Relaxed structures from a DFT study of SiH2Cl2 adsorbed on Ni-terminated δ-Ni2Si(100) (axes b < a < c) precovered with 2.9 CH2CHCH2 per nm²

They can include metastable forms and reference structures, such as a clean host or a free molecule. Learned potentials proposed many of the starting structures, and made any amorphous part.

A slab (C9Cl2H17Ni48Si25), relaxed in rev-vdW-DF2 with the first 32 atoms held:
101
Lattice="10.2355 0 0 -0.551 10.2207 0 0 0 25" pbc="T T F"
Ni 0.311 1.679 6
Ni 7.85 4.234 6
Ni 5.154 6.789 6
Ni 2.457 9.344 6
Ni 4.737 0.949 6.646
Ni 2.041 3.504 6.646
Ni 9.58 6.059 6.646
Ni 6.883 8.614 6.646
Si 9.008 0.055 6.872
Si 6.311 2.61 6.872
Si 3.615 5.165 6.872
Si 0.918 7.72 6.872
Si 2.542 1.332 7.232
Si -0.155 3.887 7.232
Si 7.384 6.443 7.232
Si 4.687 8.998 7.232
Ni 8.507 2.226 7.459
Ni 5.81 4.782 7.459
Ni 3.114 7.337 7.459
Ni 0.417 9.892 7.459
Ni 6.777 0.401 8.104
Ni 4.081 2.956 8.104
Ni 1.384 5.511 8.104
Ni 8.923 8.067 8.104
Ni 0.762 2.154 8.508
Ni 8.3 4.709 8.508
Ni 5.604 7.264 8.508
Ni 2.907 9.819 8.508
Ni 9.268 0.329 9.154
Ni 6.571 2.884 9.154
Ni 3.874 5.439 9.154
Ni 1.178 7.994 9.154
Si 4.999 1.23 9.318
Si 2.308 3.786 9.319
Si 9.846 6.328 9.29
Si 7.14 8.89 9.302
Si 6.05 5.041 9.732
Si 3.374 7.581 9.729
Si 8.733 2.496 9.751
Si 0.663 10.145 9.781
Ni 2.792 1.607 9.91
Ni 0.097 4.143 9.899
Ni 7.627 6.693 9.886
Ni 4.927 9.256 9.893
Ni 9.341 8.509 10.541
Ni 7.207 0.883 10.61
Ni 4.553 3.491 10.677
Ni 1.896 5.991 10.654
Ni 0.259 1.7 11.036
Ni 2.496 9.278 11.045
Ni 7.768 4.177 11.128
Ni 5.066 6.691 11.135
Ni 4.685 0.903 11.528
Ni 2.005 3.475 11.541
Ni 9.543 5.972 11.49
Ni 6.804 8.56 11.51
Si 0.843 7.622 12.022
Si 8.379 10.172 12.022
Si 6.208 2.553 12.132
Si 2.457 1.282 12.188
Si 10.029 3.804 12.204
Si 3.553 5.057 12.249
Si 7.32 6.375 12.155
Si 4.636 8.943 12.199
Ni 0.362 9.813 12.242
Ni 8.446 2.13 12.548
Ni 5.787 4.749 12.716
Ni 3.065 7.321 12.69
Ni 8.833 7.931 12.872
Ni 6.709 0.304 12.982
Ni 4.005 2.829 13.021
Ni 1.304 5.441 12.991
C 1.871 0.91 14.064
H 3.266 7.892 14.142
C 7.93 6.609 14.219
H 1.08 1.632 14.305
C 6.55 6.093 14.385
H 5.754 6.843 14.449
C 3.221 1.393 14.495
H 1.01 5.288 14.519
H 8.695 5.871 14.485
H 1.087 10.128 14.455
H 3.998 0.627 14.575
C 8.418 1.72 14.558
Si 2.098 6.678 14.64
C 6.239 4.765 14.72
H 9.244 1.029 14.769
C 7.096 1.188 14.839
H 8.088 7.569 14.76
H 7.062 4.076 14.916
H 6.307 1.92 15.036
C 3.469 2.671 14.999
H 8.611 2.727 14.951
C 6.218 10.044 14.961
H 7.016 9.31 15.096
H 2.637 3.352 15.187
H 5.307 4.58 15.247
H 5.25 9.761 15.381
H 4.365 2.836 15.6
Cl 0.791 7.934 15.713
Cl 3.286 5.947 16.202

A slab (C9Cl2H17Ni48Si25), relaxed in rev-vdW-DF2 with the first 32 atoms held:
101
Lattice="10.2355 0 0 -0.551 10.2207 0 0 0 25" pbc="T T F"
Ni 0.311 1.679 6
Ni 7.85 4.234 6
Ni 5.154 6.789 6
Ni 2.457 9.344 6
Ni 4.737 0.949 6.646
Ni 2.041 3.504 6.646
Ni 9.58 6.059 6.646
Ni 6.883 8.614 6.646
Si 9.008 0.055 6.872
Si 6.311 2.61 6.872
Si 3.615 5.165 6.872
Si 0.918 7.72 6.872
Si 2.542 1.332 7.232
Si -0.155 3.887 7.232
Si 7.384 6.443 7.232
Si 4.687 8.998 7.232
Ni 8.507 2.226 7.459
Ni 5.81 4.782 7.459
Ni 3.114 7.337 7.459
Ni 0.417 9.892 7.459
Ni 6.777 0.401 8.104
Ni 4.081 2.956 8.104
Ni 1.384 5.511 8.104
Ni 8.923 8.067 8.104
Ni 0.762 2.154 8.508
Ni 8.3 4.709 8.508
Ni 5.604 7.264 8.508
Ni 2.907 9.819 8.508
Ni 9.268 0.329 9.154
Ni 6.571 2.884 9.154
Ni 3.874 5.439 9.154
Ni 1.178 7.994 9.154
Si 7.142 8.876 9.234
Si 4.994 1.229 9.321
Si 2.296 3.789 9.37
Si 9.851 6.326 9.358
Si 8.751 2.484 9.773
Si 6.037 5.044 9.759
Si 3.349 7.583 9.753
Si 0.661 10.151 9.751
Ni 2.795 1.603 9.908
Ni 7.632 6.686 9.894
Ni 4.913 9.236 9.867
Ni 0.098 4.154 9.991
Ni 7.16 0.786 10.517
Ni 4.511 3.461 10.633
Ni 9.402 8.526 10.608
Ni 1.869 6.024 10.676
Ni 0.39 1.692 11.043
Ni 2.46 9.351 10.974
Ni 7.798 4.27 11.065
Ni 5.048 6.714 11.135
Ni 6.823 8.531 11.404
Ni 4.708 0.871 11.544
Ni 2.044 3.507 11.62
Ni 9.5 6 11.595
Si 9.042 0.013 11.967
Si 6.249 2.504 12.014
Ni 8.448 2.156 12.117
Si 0.769 7.626 12.119
Si 2.539 1.335 12.222
Si 3.52 5.168 12.233
Si 7.291 6.396 12.201
Si 4.657 8.929 12.158
Si -0.184 3.797 12.348
Ni 0.49 9.856 12.505
Ni 5.745 4.716 12.564
Ni 3.02 7.447 12.601
Ni 6.832 0.206 12.882
Ni 8.698 8.12 12.948
Ni 4.093 2.862 13.022
Ni 1.325 5.537 13.031
C 9.853 3.596 14.3
H 6.534 0.177 14.374
H 8.781 8.087 14.478
C 3.042 8.317 14.519
Si 7.362 9.199 14.456
C 1.219 10.079 14.462
H 2.506 0.647 14.63
H 0.303 2.797 14.621
H 8.829 3.366 14.628
C 5.632 4.609 14.6
C 1.691 8.749 14.592
H 6.231 2.541 14.738
C 0.075 4.961 14.688
H 3.8 9.095 14.655
C 5.357 3.204 14.761
H 9.536 5.732 14.757
H 0.927 7.995 14.805
H 0.785 0.071 14.888
H 6.644 4.928 14.872
H 4.86 5.309 14.939
C 4.116 2.591 15.029
H 3.292 7.387 15.04
C 1.37 5.274 15.079
H 4.145 1.542 15.332
H 2.081 4.474 15.282
H 3.294 3.173 15.45
H 1.573 6.226 15.57
Cl 6.225 7.859 15.619
Cl 8.793 0.206 15.941

A slab (C9Cl2H17Ni48Si25), relaxed in rev-vdW-DF2 with the first 32 atoms held:
101
Lattice="10.2355 0 0 -0.551 10.2207 0 0 0 25" pbc="T T F"
Ni 0.311 1.679 6
Ni 7.85 4.234 6
Ni 5.154 6.789 6
Ni 2.457 9.344 6
Ni 4.737 0.949 6.646
Ni 2.041 3.504 6.646
Ni 9.58 6.059 6.646
Ni 6.883 8.614 6.646
Si 9.008 0.055 6.872
Si 6.311 2.61 6.872
Si 3.615 5.165 6.872
Si 0.918 7.72 6.872
Si 2.542 1.332 7.232
Si -0.155 3.887 7.232
Si 7.384 6.443 7.232
Si 4.687 8.998 7.232
Ni 8.507 2.226 7.459
Ni 5.81 4.782 7.459
Ni 3.114 7.337 7.459
Ni 0.417 9.892 7.459
Ni 6.777 0.401 8.104
Ni 4.081 2.956 8.104
Ni 1.384 5.511 8.104
Ni 8.923 8.067 8.104
Ni 0.762 2.154 8.508
Ni 8.3 4.709 8.508
Ni 5.604 7.264 8.508
Ni 2.907 9.819 8.508
Ni 9.268 0.329 9.154
Ni 6.571 2.884 9.154
Ni 3.874 5.439 9.154
Ni 1.178 7.994 9.154
Si 2.309 3.763 9.328
Si 9.805 6.326 9.276
Si 4.99 1.223 9.354
Si 7.137 8.869 9.364
Si 8.761 2.481 9.736
Si 3.374 7.612 9.684
Si 0.676 10.161 9.725
Si 6.023 5.04 9.803
Ni 0.11 4.161 9.886
Ni 4.955 9.27 9.95
Ni 2.781 1.584 10.001
Ni 7.569 6.66 10.032
Ni 9.294 8.487 10.489
Ni 7.241 0.877 10.609
Ni 4.497 3.421 10.588
Ni 1.899 5.966 10.599
Ni 0.329 1.794 11.033
Ni 7.945 4.208 11.022
Ni 2.598 9.313 11.048
Ni 4.995 6.909 11.141
Ni 9.588 6.045 11.503
Ni 4.714 0.954 11.602
Ni 2.076 3.523 11.579
Ni 6.884 8.579 11.641
Si 0.956 7.696 11.827
Si 8.997 0.027 12.008
Si 6.297 2.593 12.006
Ni 0.455 9.911 11.997
Si -0.144 3.878 12.202
Ni 5.86 4.84 12.178
Si 3.583 5.2 12.209
Si 4.7 9.011 12.319
Si 2.53 1.363 12.394
Si 7.52 6.504 12.431
Ni 8.516 2.21 12.523
Ni 3.059 7.43 12.834
Ni 9.122 8.153 12.866
Ni 6.789 0.409 12.997
Ni 4.193 3.038 12.978
Ni 1.333 5.51 12.958
H 6.314 4.828 14.098
C 7.094 5.635 14.155
H 2.821 8.135 14.274
C 2.388 1.347 14.352
H 8.049 5.121 14.358
H 0.78 5.367 14.393
C 8.583 1.953 14.537
H 1.515 1.96 14.62
Si 1.667 6.922 14.581
H 2.274 0.325 14.744
H 9.432 1.287 14.739
C 3.686 1.978 14.73
C 7.274 1.401 14.824
H 4.513 1.284 14.897
H 8.743 2.972 14.91
C 6.965 0.037 14.986
H 6.483 2.134 15.015
C 3.865 3.328 15.01
Cl -0.13 8.13 14.985
H 3 3.984 15.129
H 7.217 9.526 15.095
H 4.645 6.228 15.24
C 6.722 6.617 15.199
H 5.46 9.969 15.431
H 4.79 3.673 15.478
C 5.474 6.815 15.636
H 7.545 7.216 15.604
H 5.236 7.554 16.401
Cl 2.2 6.517 16.555

A slab (C9Cl2H17Ni48Si25), relaxed in rev-vdW-DF2 with the first 32 atoms held:
101
Lattice="10.2355 0 0 -0.551 10.2207 0 0 0 25" pbc="T T F"
Ni 0.311 1.679 6
Ni 7.85 4.234 6
Ni 5.154 6.789 6
Ni 2.457 9.344 6
Ni 4.737 0.949 6.646
Ni 2.041 3.504 6.646
Ni 9.58 6.059 6.646
Ni 6.883 8.614 6.646
Si 9.008 0.055 6.872
Si 6.311 2.61 6.872
Si 3.615 5.165 6.872
Si 0.918 7.72 6.872
Si 2.542 1.332 7.232
Si -0.155 3.887 7.232
Si 7.384 6.443 7.232
Si 4.687 8.998 7.232
Ni 8.507 2.226 7.459
Ni 5.81 4.782 7.459
Ni 3.114 7.337 7.459
Ni 0.417 9.892 7.459
Ni 6.777 0.401 8.104
Ni 4.081 2.956 8.104
Ni 1.384 5.511 8.104
Ni 8.923 8.067 8.104
Ni 0.762 2.154 8.508
Ni 8.3 4.709 8.508
Ni 5.604 7.264 8.508
Ni 2.907 9.819 8.508
Ni 9.268 0.329 9.154
Ni 6.571 2.884 9.154
Ni 3.874 5.439 9.154
Ni 1.178 7.994 9.154
Si 4.999 1.23 9.316
Si 2.308 3.787 9.317
Si 9.846 6.329 9.291
Si 7.14 8.89 9.303
Si 6.049 5.041 9.732
Si 3.373 7.58 9.728
Si 8.731 2.495 9.75
Si 0.662 10.144 9.782
Ni 2.792 1.607 9.905
Ni 0.096 4.142 9.899
Ni 7.626 6.693 9.887
Ni 4.926 9.254 9.892
Ni 9.343 8.511 10.545
Ni 7.205 0.881 10.609
Ni 4.55 3.489 10.677
Ni 1.894 5.99 10.655
Ni 0.252 1.694 11.036
Ni 2.49 9.271 11.048
Ni 7.763 4.172 11.131
Ni 5.06 6.685 11.138
Ni 4.682 0.895 11.523
Ni 1.998 3.471 11.538
Ni 9.537 5.968 11.49
Ni 6.8 8.554 11.51
Si 0.837 7.618 12.026
Si 8.375 10.166 12.025
Si 6.202 2.545 12.131
Si 2.452 1.274 12.176
Si 10.021 3.798 12.203
Si 7.311 6.367 12.155
Si 4.631 8.933 12.198
Si 3.545 5.05 12.25
Ni 0.36 9.812 12.256
Ni 8.44 2.123 12.55
Ni 5.777 4.739 12.716
Ni 3.057 7.314 12.695
Ni 8.824 7.924 12.874
Ni 6.702 0.297 12.98
Ni 3.992 2.815 13.018
Ni 1.295 5.434 12.989
C 1.837 0.887 14.048
C 7.91 6.599 14.219
H 3.26 7.875 14.151
H 1.052 1.616 14.287
C 6.532 6.076 14.383
H 5.733 6.823 14.449
H 1.049 10.108 14.446
H 3.964 0.589 14.549
C 3.192 1.36 14.475
H 0.995 5.275 14.515
H 8.677 5.863 14.487
C 8.408 1.705 14.56
Si 2.089 6.663 14.643
C 6.226 4.747 14.72
H 9.229 1.009 14.773
C 7.083 1.178 14.838
H 8.063 7.558 14.763
H 7.053 4.062 14.915
H 6.296 1.914 15.032
C 3.449 2.633 14.99
H 8.605 2.711 14.955
C 6.199 10.036 14.959
H 6.994 9.299 15.098
H 2.621 3.318 15.185
H 5.295 4.556 15.247
H 5.228 9.758 15.376
H 4.345 2.787 15.594
Cl 0.783 7.916 15.72
Cl 3.269 5.916 16.203

A slab (C9Cl2H17Ni48Si25), relaxed in rev-vdW-DF2 with the first 32 atoms held:
101
Lattice="10.2355 0 0 -0.551 10.2207 0 0 0 25" pbc="T T F"
Ni 0.311 1.679 6
Ni 7.85 4.234 6
Ni 5.154 6.789 6
Ni 2.457 9.344 6
Ni 4.737 0.949 6.646
Ni 2.041 3.504 6.646
Ni 9.58 6.059 6.646
Ni 6.883 8.614 6.646
Si 9.008 0.055 6.872
Si 6.311 2.61 6.872
Si 3.615 5.165 6.872
Si 0.918 7.72 6.872
Si 2.542 1.332 7.232
Si -0.155 3.887 7.232
Si 7.384 6.443 7.232
Si 4.687 8.998 7.232
Ni 8.507 2.226 7.459
Ni 5.81 4.782 7.459
Ni 3.114 7.337 7.459
Ni 0.417 9.892 7.459
Ni 6.777 0.401 8.104
Ni 4.081 2.956 8.104
Ni 1.384 5.511 8.104
Ni 8.923 8.067 8.104
Ni 0.762 2.154 8.508
Ni 8.3 4.709 8.508
Ni 5.604 7.264 8.508
Ni 2.907 9.819 8.508
Ni 9.268 0.329 9.154
Ni 6.571 2.884 9.154
Ni 3.874 5.439 9.154
Ni 1.178 7.994 9.154
Si 4.999 1.23 9.317
Si 2.308 3.787 9.317
Si 9.846 6.329 9.291
Si 7.14 8.89 9.302
Si 6.05 5.042 9.732
Si 3.374 7.581 9.728
Si 8.732 2.496 9.75
Si 0.663 10.145 9.781
Ni 2.793 1.607 9.907
Ni 0.097 4.143 9.899
Ni 7.627 6.694 9.887
Ni 4.927 9.255 9.893
Ni 9.344 8.511 10.544
Ni 7.207 0.883 10.609
Ni 4.552 3.491 10.677
Ni 1.895 5.991 10.654
Ni 0.257 1.698 11.034
Ni 2.493 9.275 11.047
Ni 7.766 4.177 11.128
Ni 5.064 6.69 11.136
Ni 4.685 0.899 11.526
Ni 2.003 3.474 11.539
Ni 9.541 5.972 11.491
Ni 6.802 8.559 11.51
Si 0.841 7.622 12.024
Si 8.379 10.171 12.022
Si 6.206 2.55 12.13
Si 2.456 1.28 12.18
Si 10.026 3.804 12.202
Si 3.55 5.055 12.25
Si 7.316 6.372 12.156
Si 4.635 8.94 12.2
Ni 0.363 9.815 12.252
Ni 8.446 2.13 12.547
Ni 5.782 4.746 12.714
Ni 3.062 7.318 12.693
Ni 8.829 7.931 12.873
Ni 6.709 0.304 12.981
Ni 3.999 2.822 13.02
Ni 1.3 5.439 12.99
C 1.852 0.898 14.054
H 3.263 7.882 14.149
C 7.915 6.607 14.217
H 1.067 1.625 14.294
C 6.536 6.086 14.381
H 5.738 6.833 14.446
H 1.066 10.118 14.449
C 3.206 1.373 14.483
H 1.001 5.284 14.517
H 8.682 5.872 14.487
H 3.979 0.603 14.557
C 8.429 1.725 14.557
Si 2.093 6.67 14.642
C 6.23 4.757 14.717
H 9.251 1.029 14.769
C 7.105 1.198 14.835
H 8.069 7.569 14.757
H 7.058 4.073 14.914
H 6.318 1.934 15.028
C 3.462 2.647 14.995
H 8.626 2.731 14.951
C 6.222 10.056 14.963
H 7.018 9.321 15.102
H 2.633 3.331 15.189
H 5.3 4.567 15.246
H 5.254 9.778 15.385
H 4.359 2.802 15.598
Cl 0.788 7.925 15.719
Cl 3.275 5.929 16.203

A slab (C9Cl2H17Ni48Si25), relaxed in rev-vdW-DF2 with the first 32 atoms held:
101
Lattice="10.2355 0 0 -0.551 10.2207 0 0 0 25" pbc="T T F"
Ni 0.311 1.679 6
Ni 7.85 4.234 6
Ni 5.154 6.789 6
Ni 2.457 9.344 6
Ni 4.737 0.949 6.646
Ni 2.041 3.504 6.646
Ni 9.58 6.059 6.646
Ni 6.883 8.614 6.646
Si 9.008 0.055 6.872
Si 6.311 2.61 6.872
Si 3.615 5.165 6.872
Si 0.918 7.72 6.872
Si 2.542 1.332 7.232
Si -0.155 3.887 7.232
Si 7.384 6.443 7.232
Si 4.687 8.998 7.232
Ni 8.507 2.226 7.459
Ni 5.81 4.782 7.459
Ni 3.114 7.337 7.459
Ni 0.417 9.892 7.459
Ni 6.777 0.401 8.104
Ni 4.081 2.956 8.104
Ni 1.384 5.511 8.104
Ni 8.923 8.067 8.104
Ni 0.762 2.154 8.508
Ni 8.3 4.709 8.508
Ni 5.604 7.264 8.508
Ni 2.907 9.819 8.508
Ni 9.268 0.329 9.154
Ni 6.571 2.884 9.154
Ni 3.874 5.439 9.154
Ni 1.178 7.994 9.154
Si 4.987 1.21 9.236
Si 2.298 3.778 9.316
Si 9.837 6.332 9.33
Si 7.137 8.885 9.314
Si 8.75 2.484 9.775
Si 6.043 5.038 9.784
Si 3.347 7.589 9.752
Si 0.656 10.14 9.753
Ni 2.768 1.579 9.884
Ni 0.098 4.151 9.922
Ni 7.628 6.709 9.924
Ni 4.92 9.236 9.902
Ni 7.184 0.838 10.519
Ni 4.492 3.379 10.559
Ni 1.86 5.97 10.621
Ni 9.359 8.561 10.614
Ni 7.914 4.314 11.041
Ni 0.347 1.664 11.057
Ni 5.115 6.825 11.085
Ni 2.403 9.296 11.114
Ni 4.686 0.896 11.419
Ni 2.037 3.454 11.545
Ni 6.839 8.611 11.545
Ni 9.59 6.066 11.567
Si 6.269 2.57 11.981
Si 0.876 7.685 12.041
Si 8.901 0.029 12.063
Si 3.586 5.053 12.094
Si 2.513 1.278 12.181
Ni 8.486 2.232 12.206
Si -0.143 3.882 12.246
Ni 5.81 4.767 12.237
Si 7.379 6.457 12.246
Si 4.628 8.97 12.206
Ni 0.343 9.877 12.543
Ni 3.07 7.276 12.56
Ni 6.632 0.452 12.901
Ni 4.132 2.799 12.956
Ni 1.377 5.446 13.004
Ni 8.859 8.076 13.003
C 2.854 7.179 14.586
C 0.034 9.928 14.557
H 10.19 0.589 14.726
H 3.905 0.697 14.728
C 6.056 0.933 14.762
C 4.699 1.454 14.774
C 2.422 5.816 14.818
H 3.238 5.093 14.9
H 3.892 7.375 14.88
H 2.169 7.983 14.878
C 9.669 8.644 14.868
H 1.054 10.054 14.944
C 4.301 2.782 14.986
C 1.116 5.317 15.01
C 8.297 8.346 14.953
H 7.56 9.15 14.987
H 6.811 1.636 15.141
H 0.132 7.849 15.138
H 5.571 10.167 15.248
H 3.27 2.964 15.304
H 5.043 3.52 15.301
H 0.277 5.971 15.253
H 1.006 4.285 15.351
Cl 7.944 4.296 15.401
H 7.988 7.397 15.394
Cl 5.587 6.097 16.97
Si 7.177 4.813 17.236
H 6.681 3.59 17.909
H 8.223 5.524 18.009

A slab (C9Cl2H17Ni48Si25), relaxed in rev-vdW-DF2 with the first 32 atoms held:
101
Lattice="10.2355 0 0 -0.551 10.2207 0 0 0 27.5" pbc="T T F"
Ni 0.311 1.679 6
Ni 7.85 4.234 6
Ni 5.154 6.789 6
Ni 2.457 9.344 6
Ni 4.737 0.949 6.646
Ni 2.041 3.504 6.646
Ni 9.58 6.059 6.646
Ni 6.883 8.614 6.646
Si 9.008 0.055 6.872
Si 6.311 2.61 6.872
Si 3.615 5.165 6.872
Si 0.918 7.72 6.872
Si 2.542 1.332 7.232
Si -0.155 3.887 7.232
Si 7.384 6.443 7.232
Si 4.687 8.998 7.232
Ni 8.507 2.226 7.459
Ni 5.81 4.782 7.459
Ni 3.114 7.337 7.459
Ni 0.417 9.892 7.459
Ni 6.777 0.401 8.104
Ni 4.081 2.956 8.104
Ni 1.384 5.511 8.104
Ni 8.923 8.067 8.104
Ni 0.762 2.154 8.508
Ni 8.3 4.709 8.508
Ni 5.604 7.264 8.508
Ni 2.907 9.819 8.508
Ni 9.268 0.329 9.154
Ni 6.571 2.884 9.154
Ni 3.874 5.439 9.154
Ni 1.178 7.994 9.154
Si 4.988 1.21 9.24
Si 2.299 3.777 9.318
Si 9.836 6.332 9.33
Si 7.137 8.884 9.317
Si 8.75 2.484 9.775
Si 6.043 5.038 9.785
Si 3.348 7.589 9.751
Si 0.656 10.14 9.755
Ni 2.769 1.579 9.887
Ni 0.098 4.151 9.923
Ni 7.628 6.708 9.929
Ni 4.92 9.236 9.907
Ni 7.187 0.84 10.518
Ni 4.494 3.379 10.561
Ni 1.861 5.971 10.62
Ni 9.359 8.563 10.615
Ni 7.916 4.313 11.043
Ni 0.347 1.666 11.058
Ni 5.115 6.826 11.086
Ni 2.408 9.295 11.112
Ni 4.688 0.898 11.425
Ni 2.037 3.456 11.548
Ni 6.84 8.611 11.549
Ni 9.59 6.068 11.566
Si 6.27 2.572 11.985
Si 0.878 7.685 12.04
Si 8.903 0.029 12.068
Si 3.588 5.056 12.092
Si 2.517 1.282 12.186
Ni 8.486 2.234 12.214
Si -0.144 3.884 12.248
Ni 5.814 4.769 12.239
Si 4.629 8.971 12.213
Si 7.38 6.458 12.253
Ni 0.349 9.877 12.537
Ni 3.071 7.276 12.565
Ni 6.638 0.455 12.9
Ni 4.135 2.806 12.965
Ni 1.375 5.449 13
Ni 8.862 8.077 13.006
C 2.852 7.162 14.591
C 0.062 9.922 14.553
H -0.013 0.587 14.721
H 3.919 0.725 14.741
C 6.072 0.98 14.75
C 4.708 1.487 14.774
C 2.401 5.803 14.817
H 3.208 5.071 14.898
H 3.892 7.342 14.892
H 2.179 7.974 14.886
C 9.69 8.641 14.866
H 1.084 10.042 14.936
C 4.313 2.814 14.996
C 1.091 5.312 15.002
C 8.318 8.347 14.964
H 7.585 9.155 15.003
H 6.821 1.698 15.112
H 0.152 7.845 15.136
H 6.158 0.004 15.254
H 3.283 2.993 15.321
H 5.06 3.545 15.32
H 0.979 4.279 15.338
H 0.254 5.966 15.253
H 8.014 7.401 15.417
Cl 9.202 2.427 16.801
H 1.601 1.531 17.558
H 9.47 10.097 17.894
Si 0.205 1.294 17.999
Cl 0.021 1.894 19.955

A slab (C9Cl2H17Ni48Si25), relaxed in rev-vdW-DF2 with the first 32 atoms held:
101
Lattice="10.2355 0 0 -0.551 10.2207 0 0 0 27.5" pbc="T T F"
Ni 0.311 1.679 6
Ni 7.85 4.234 6
Ni 5.154 6.789 6
Ni 2.457 9.344 6
Ni 4.737 0.949 6.646
Ni 2.041 3.504 6.646
Ni 9.58 6.059 6.646
Ni 6.883 8.614 6.646
Si 9.008 0.055 6.872
Si 6.311 2.61 6.872
Si 3.615 5.165 6.872
Si 0.918 7.72 6.872
Si 2.542 1.332 7.232
Si -0.155 3.887 7.232
Si 7.384 6.443 7.232
Si 4.687 8.998 7.232
Ni 8.507 2.226 7.459
Ni 5.81 4.782 7.459
Ni 3.114 7.337 7.459
Ni 0.417 9.892 7.459
Ni 6.777 0.401 8.104
Ni 4.081 2.956 8.104
Ni 1.384 5.511 8.104
Ni 8.923 8.067 8.104
Ni 0.762 2.154 8.508
Ni 8.3 4.709 8.508
Ni 5.604 7.264 8.508
Ni 2.907 9.819 8.508
Ni 9.268 0.329 9.154
Ni 6.571 2.884 9.154
Ni 3.874 5.439 9.154
Ni 1.178 7.994 9.154
Si 9.829 6.32 9.237
Si 4.993 1.221 9.327
Si 2.295 3.773 9.314
Si 7.14 8.886 9.316
Si 8.741 2.479 9.754
Si 6.049 5.03 9.753
Si 3.358 7.594 9.775
Si 0.652 10.149 9.783
Ni 2.786 1.598 9.927
Ni 0.077 4.126 9.905
Ni 7.611 6.689 9.887
Ni 4.941 9.261 9.921
Ni 1.792 5.948 10.517
Ni 7.251 0.859 10.616
Ni 4.516 3.451 10.612
Ni 9.336 8.489 10.556
Ni 2.526 9.427 11.04
Ni 0.278 1.718 11.082
Ni 7.798 4.191 11.111
Ni 5.193 6.777 11.058
Ni 9.531 6.009 11.424
Ni 2.001 3.502 11.547
Ni 6.882 8.567 11.547
Ni 4.751 0.957 11.562
Si 6.272 2.579 12.035
Si 0.879 7.682 11.974
Si 3.513 5.141 12.065
Si 8.434 10.169 12.079
Si -0.208 3.864 12.211
Si 7.362 6.394 12.191
Ni 3.094 7.346 12.204
Si 4.7 8.995 12.246
Ni 0.424 9.88 12.233
Si 2.54 1.348 12.251
Ni 5.74 4.771 12.541
Ni 8.466 2.169 12.55
Ni 1.256 5.568 12.901
Ni 6.769 0.342 12.996
Ni 4.026 2.963 13.001
Ni 8.986 7.923 12.958
C 8.269 2.051 14.575
C 5.419 4.82 14.556
H 4.77 5.688 14.725
C 7.809 0.692 14.792
H 8.822 5.845 14.76
C 0.737 6.103 14.763
C 9.61 6.608 14.787
H 9.314 2.22 14.867
H 7.605 2.866 14.885
C 4.849 3.522 14.864
H 6.437 4.968 14.941
H 8.06 10.172 14.856
C 6.498 0.21 15.001
C 3.487 3.188 14.962
H 2.73 3.972 15.011
C 9.211 7.937 14.986
H 5.57 2.744 15.122
H 1.486 6.825 15.117
H 5.672 0.873 15.264
H 0.827 5.129 15.269
H 8.187 8.114 15.329
H -0.276 8.673 15.295
H 5.835 9.401 15.346
H 3.212 2.229 15.408
H 9.89 0.569 17.062
H 7.81 1.691 17.811
Si 8.846 0.675 18.112
Cl 7.388 9.06 18.312
Cl 9.762 1.187 19.879

A slab (C9H15Ni48Si24), relaxed in rev-vdW-DF2 with the first 32 atoms held:
96
Lattice="10.2355 0 0 -0.551 10.2207 0 0 0 25" pbc="T T F"
Ni 0.311 1.679 6
Ni 7.85 4.234 6
Ni 5.154 6.789 6
Ni 2.457 9.344 6
Ni 4.737 0.949 6.646
Ni 2.041 3.504 6.646
Ni 9.58 6.059 6.646
Ni 6.883 8.614 6.646
Si 9.008 0.055 6.872
Si 6.311 2.61 6.872
Si 3.615 5.165 6.872
Si 0.918 7.72 6.872
Si 2.542 1.332 7.232
Si -0.155 3.887 7.232
Si 7.384 6.443 7.232
Si 4.687 8.998 7.232
Ni 8.507 2.226 7.459
Ni 5.81 4.782 7.459
Ni 3.114 7.337 7.459
Ni 0.417 9.892 7.459
Ni 6.777 0.401 8.104
Ni 4.081 2.956 8.104
Ni 1.384 5.511 8.104
Ni 8.923 8.067 8.104
Ni 0.762 2.154 8.508
Ni 8.3 4.709 8.508
Ni 5.604 7.264 8.508
Ni 2.907 9.819 8.508
Ni 9.268 0.329 9.154
Ni 6.571 2.884 9.154
Ni 3.874 5.439 9.154
Ni 1.178 7.994 9.154
Si 4.993 1.232 9.324
Si 2.305 3.783 9.335
Si 9.85 6.324 9.313
Si 7.144 8.889 9.306
Si 6.062 5.035 9.715
Si 8.725 2.486 9.759
Si 3.355 7.57 9.8
Si 0.655 10.141 9.789
Ni 2.794 1.605 9.925
Ni 0.077 4.119 9.908
Ni 7.633 6.694 9.886
Ni 4.928 9.259 9.89
Ni 1.794 5.944 10.521
Ni 9.359 8.472 10.545
Ni 7.203 0.885 10.622
Ni 4.551 3.531 10.698
Ni 0.259 1.694 11.049
Ni 2.509 9.393 11.036
Ni 7.764 4.186 11.132
Ni 5.197 6.705 11.074
Ni 4.712 0.949 11.545
Ni 9.548 5.973 11.52
Ni 6.821 8.59 11.515
Ni 2.022 3.449 11.558
Si 8.393 10.187 12.037
Si 6.217 2.595 12.147
Si 2.465 1.282 12.242
Si -0.178 3.809 12.225
Si 7.353 6.39 12.157
Ni 3.085 7.291 12.22
Si 0.845 7.59 12.225
Si 4.647 8.981 12.205
Ni 0.36 9.785 12.215
Si 3.558 5.071 12.292
Ni 8.447 2.151 12.549
Ni 5.802 4.8 12.757
Ni 1.342 5.432 12.861
Ni 8.834 7.949 12.898
Ni 6.73 0.326 13.008
Ni 4.038 2.869 13.05
C 2.011 0.959 14.152
C 7.909 6.656 14.25
H 5.757 7.053 14.303
H 1.176 1.623 14.41
C 6.493 6.244 14.366
H 8.613 5.87 14.544
H 1.281 10.154 14.509
C 3.33 1.508 14.589
C 8.386 1.825 14.564
H 4.14 0.781 14.687
H 9.245 1.187 14.808
C 6.034 4.981 14.783
H 8.124 7.617 14.78
C 7.088 1.242 14.853
H 8.516 2.858 14.915
H 6.269 1.946 15.035
C 6.268 10.089 14.997
C 3.53 2.808 15.05
H 6.759 4.238 15.13
H 7.098 9.392 15.136
H 2.675 3.468 15.22
H 5.044 4.932 15.231
H 5.313 9.77 15.418
H 4.43 3.029 15.625
